Relaxed structures from a DFT study of IrH adsorbed on Ir(111)

They can include metastable forms and reference structures, such as a clean host or a free molecule. Learned potentials proposed many of the starting structures, and made any amorphous part.

A slab (HIr97), relaxed in rev-vdW-DF2 with the first 64 atoms held:
98
Lattice="10.9144 0 0 -5.4572 9.4522 0 0 0 27.5" pbc="T T F"
Ir 1.364 0.788 6
Ir 4.093 0.788 6
Ir 6.822 0.788 6
Ir 9.55 0.788 6
Ir 0 3.151 6
Ir 2.729 3.151 6
Ir 5.457 3.151 6
Ir 8.186 3.151 6
Ir -1.364 5.514 6
Ir 1.364 5.514 6
Ir 4.093 5.514 6
Ir 6.822 5.514 6
Ir -2.729 7.877 6
Ir 0 7.877 6
Ir 2.729 7.877 6
Ir 5.457 7.877 6
Ir 0 0 8.228
Ir 2.729 0 8.228
Ir 5.457 0 8.228
Ir 8.186 0 8.228
Ir -1.364 2.363 8.228
Ir 1.364 2.363 8.228
Ir 4.093 2.363 8.228
Ir 6.822 2.363 8.228
Ir -2.729 4.726 8.228
Ir 0 4.726 8.228
Ir 2.729 4.726 8.228
Ir 5.457 4.726 8.228
Ir -4.093 7.089 8.228
Ir -1.364 7.089 8.228
Ir 1.364 7.089 8.228
Ir 4.093 7.089 8.228
Ir 0 1.575 10.456
Ir 2.729 1.575 10.456
Ir 5.457 1.575 10.456
Ir 8.186 1.575 10.456
Ir -1.364 3.938 10.456
Ir 1.364 3.938 10.456
Ir 4.093 3.938 10.456
Ir 6.822 3.938 10.456
Ir -2.729 6.301 10.456
Ir 0 6.301 10.456
Ir 2.729 6.301 10.456
Ir 5.457 6.301 10.456
Ir -4.093 8.665 10.456
Ir -1.364 8.665 10.456
Ir 1.364 8.665 10.456
Ir 4.093 8.665 10.456
Ir 1.364 0.788 12.684
Ir 4.093 0.788 12.684
Ir 6.822 0.788 12.684
Ir 9.55 0.788 12.684
Ir 0 3.151 12.684
Ir 2.729 3.151 12.684
Ir 5.457 3.151 12.684
Ir 8.186 3.151 12.684
Ir -1.364 5.514 12.684
Ir 1.364 5.514 12.684
Ir 4.093 5.514 12.684
Ir 6.822 5.514 12.684
Ir -2.729 7.877 12.684
Ir 0 7.877 12.684
Ir 2.729 7.877 12.684
Ir 5.457 7.877 12.684
Ir 2.731 0.008 14.895
Ir -1.36 2.361 14.891
Ir 1.371 2.378 14.916
Ir 4.098 2.375 14.912
Ir 6.829 2.359 14.893
Ir -2.726 4.726 14.901
Ir 0.017 4.721 14.914
Ir 2.734 4.723 14.923
Ir 5.449 4.716 14.912
Ir -1.356 7.084 14.897
Ir 1.377 7.077 14.914
Ir 4.084 7.076 14.916
Ir 6.816 7.083 14.895
Ir 0.001 9.45 14.901
Ir 2.733 9.45 14.891
Ir -5.454 9.451 14.9
Ir 2.741 1.547 17.083
Ir 5.479 1.549 17.083
Ir 0.001 1.558 17.082
Ir 8.201 1.566 17.082
Ir -1.373 3.929 17.081
Ir 1.26 3.871 17.149
Ir 4.223 3.863 17.147
Ir 6.855 3.932 17.083
Ir -2.724 6.303 17.083
Ir -0.015 6.31 17.083
Ir 5.488 6.304 17.083
Ir 2.735 6.426 17.149
Ir -4.081 8.657 17.082
Ir -1.363 8.659 17.083
Ir 1.368 8.677 17.081
Ir 4.109 8.672 17.082
Ir 2.749 4.714 18.909
H 2.792 4.683 20.542

A slab (HIr97), relaxed in rev-vdW-DF2 with the first 64 atoms held:
98
Lattice="10.9144 0 0 -5.4572 9.4522 0 0 0 27.5" pbc="T T F"
Ir 1.364 0.788 6
Ir 4.093 0.788 6
Ir 6.822 0.788 6
Ir 9.55 0.788 6
Ir 0 3.151 6
Ir 2.729 3.151 6
Ir 5.457 3.151 6
Ir 8.186 3.151 6
Ir -1.364 5.514 6
Ir 1.364 5.514 6
Ir 4.093 5.514 6
Ir 6.822 5.514 6
Ir -2.729 7.877 6
Ir 0 7.877 6
Ir 2.729 7.877 6
Ir 5.457 7.877 6
Ir 0 0 8.228
Ir 2.729 0 8.228
Ir 5.457 0 8.228
Ir 8.186 0 8.228
Ir -1.364 2.363 8.228
Ir 1.364 2.363 8.228
Ir 4.093 2.363 8.228
Ir 6.822 2.363 8.228
Ir -2.729 4.726 8.228
Ir 0 4.726 8.228
Ir 2.729 4.726 8.228
Ir 5.457 4.726 8.228
Ir -4.093 7.089 8.228
Ir -1.364 7.089 8.228
Ir 1.364 7.089 8.228
Ir 4.093 7.089 8.228
Ir 0 1.575 10.456
Ir 2.729 1.575 10.456
Ir 5.457 1.575 10.456
Ir 8.186 1.575 10.456
Ir -1.364 3.938 10.456
Ir 1.364 3.938 10.456
Ir 4.093 3.938 10.456
Ir 6.822 3.938 10.456
Ir -2.729 6.301 10.456
Ir 0 6.301 10.456
Ir 2.729 6.301 10.456
Ir 5.457 6.301 10.456
Ir -4.093 8.665 10.456
Ir -1.364 8.665 10.456
Ir 1.364 8.665 10.456
Ir 4.093 8.665 10.456
Ir 1.364 0.788 12.684
Ir 4.093 0.788 12.684
Ir 6.822 0.788 12.684
Ir 9.55 0.788 12.684
Ir 0 3.151 12.684
Ir 2.729 3.151 12.684
Ir 5.457 3.151 12.684
Ir 8.186 3.151 12.684
Ir -1.364 5.514 12.684
Ir 1.364 5.514 12.684
Ir 4.093 5.514 12.684
Ir 6.822 5.514 12.684
Ir -2.729 7.877 12.684
Ir 0 7.877 12.684
Ir 2.729 7.877 12.684
Ir 5.457 7.877 12.684
Ir 1.366 2.362 14.887
Ir 4.097 2.362 14.891
Ir 6.831 2.358 14.898
Ir 9.55 2.356 14.902
Ir -2.726 4.724 14.894
Ir 0.006 4.73 14.902
Ir 2.735 4.741 14.911
Ir 5.461 4.729 14.9
Ir -1.355 7.083 14.898
Ir 1.382 7.097 14.922
Ir 4.083 7.095 14.922
Ir 6.821 7.084 14.9
Ir -2.726 9.45 14.891
Ir 0.014 9.444 14.914
Ir 2.731 9.433 14.922
Ir 5.447 9.439 14.911
Ir 0.018 1.568 17.072
Ir 2.732 1.573 17.071
Ir 5.458 1.581 17.074
Ir 8.196 1.597 17.084
Ir -1.355 3.933 17.086
Ir 1.38 3.927 17.072
Ir 4.103 3.919 17.076
Ir 6.839 3.929 17.082
Ir -2.712 6.291 17.082
Ir -0.013 6.282 17.084
Ir 5.5 6.277 17.088
Ir -4.071 8.666 17.076
Ir -1.368 8.661 17.074
Ir 2.751 6.163 17.192
Ir 1.247 8.732 17.2
Ir 4.224 8.714 17.192
Ir 2.722 7.88 18.937
H 2.688 7.895 20.566

A slab (HIr97), relaxed in rev-vdW-DF2 with the first 64 atoms held:
98
Lattice="10.9144 0 0 -5.4572 9.4522 0 0 0 27.5" pbc="T T F"
Ir 1.364 0.788 6
Ir 4.093 0.788 6
Ir 6.822 0.788 6
Ir 9.55 0.788 6
Ir 0 3.151 6
Ir 2.729 3.151 6
Ir 5.457 3.151 6
Ir 8.186 3.151 6
Ir -1.364 5.514 6
Ir 1.364 5.514 6
Ir 4.093 5.514 6
Ir 6.822 5.514 6
Ir -2.729 7.877 6
Ir 0 7.877 6
Ir 2.729 7.877 6
Ir 5.457 7.877 6
Ir 0 0 8.228
Ir 2.729 0 8.228
Ir 5.457 0 8.228
Ir 8.186 0 8.228
Ir -1.364 2.363 8.228
Ir 1.364 2.363 8.228
Ir 4.093 2.363 8.228
Ir 6.822 2.363 8.228
Ir -2.729 4.726 8.228
Ir 0 4.726 8.228
Ir 2.729 4.726 8.228
Ir 5.457 4.726 8.228
Ir -4.093 7.089 8.228
Ir -1.364 7.089 8.228
Ir 1.364 7.089 8.228
Ir 4.093 7.089 8.228
Ir 0 1.575 10.456
Ir 2.729 1.575 10.456
Ir 5.457 1.575 10.456
Ir 8.186 1.575 10.456
Ir -1.364 3.938 10.456
Ir 1.364 3.938 10.456
Ir 4.093 3.938 10.456
Ir 6.822 3.938 10.456
Ir -2.729 6.301 10.456
Ir 0 6.301 10.456
Ir 2.729 6.301 10.456
Ir 5.457 6.301 10.456
Ir -4.093 8.665 10.456
Ir -1.364 8.665 10.456
Ir 1.364 8.665 10.456
Ir 4.093 8.665 10.456
Ir 1.364 0.788 12.684
Ir 4.093 0.788 12.684
Ir 6.822 0.788 12.684
Ir 9.55 0.788 12.684
Ir 0 3.151 12.684
Ir 2.729 3.151 12.684
Ir 5.457 3.151 12.684
Ir 8.186 3.151 12.684
Ir -1.364 5.514 12.684
Ir 1.364 5.514 12.684
Ir 4.093 5.514 12.684
Ir 6.822 5.514 12.684
Ir -2.729 7.877 12.684
Ir 0 7.877 12.684
Ir 2.729 7.877 12.684
Ir 5.457 7.877 12.684
Ir 5.461 -0.001 14.896
Ir 1.369 2.362 14.903
Ir 4.098 2.388 14.93
Ir 6.825 2.361 14.903
Ir 9.553 2.354 14.896
Ir -2.722 4.719 14.897
Ir 0.004 4.719 14.895
Ir 2.734 4.737 14.914
Ir 5.46 4.734 14.912
Ir -1.361 7.089 14.891
Ir 1.375 7.083 14.908
Ir 4.095 7.082 14.906
Ir 6.816 7.08 14.91
Ir 2.738 9.442 14.906
Ir 5.453 9.44 14.909
Ir -2.727 9.451 14.891
Ir 0.007 1.554 17.086
Ir 2.738 1.566 17.081
Ir 5.471 1.563 17.081
Ir 8.205 1.552 17.085
Ir -1.35 3.922 17.083
Ir 1.344 3.901 17.081
Ir 6.87 3.895 17.083
Ir -2.7 6.298 17.073
Ir -0.007 6.294 17.074
Ir 2.632 6.289 17.145
Ir 5.577 6.274 17.142
Ir 4.104 8.645 17.112
Ir -4.073 8.661 17.079
Ir -1.357 8.663 17.074
Ir 1.361 8.665 17.078
Ir 4.108 3.923 17.152
Ir 4.1 5.845 19.06
H 4.088 4.379 19.673
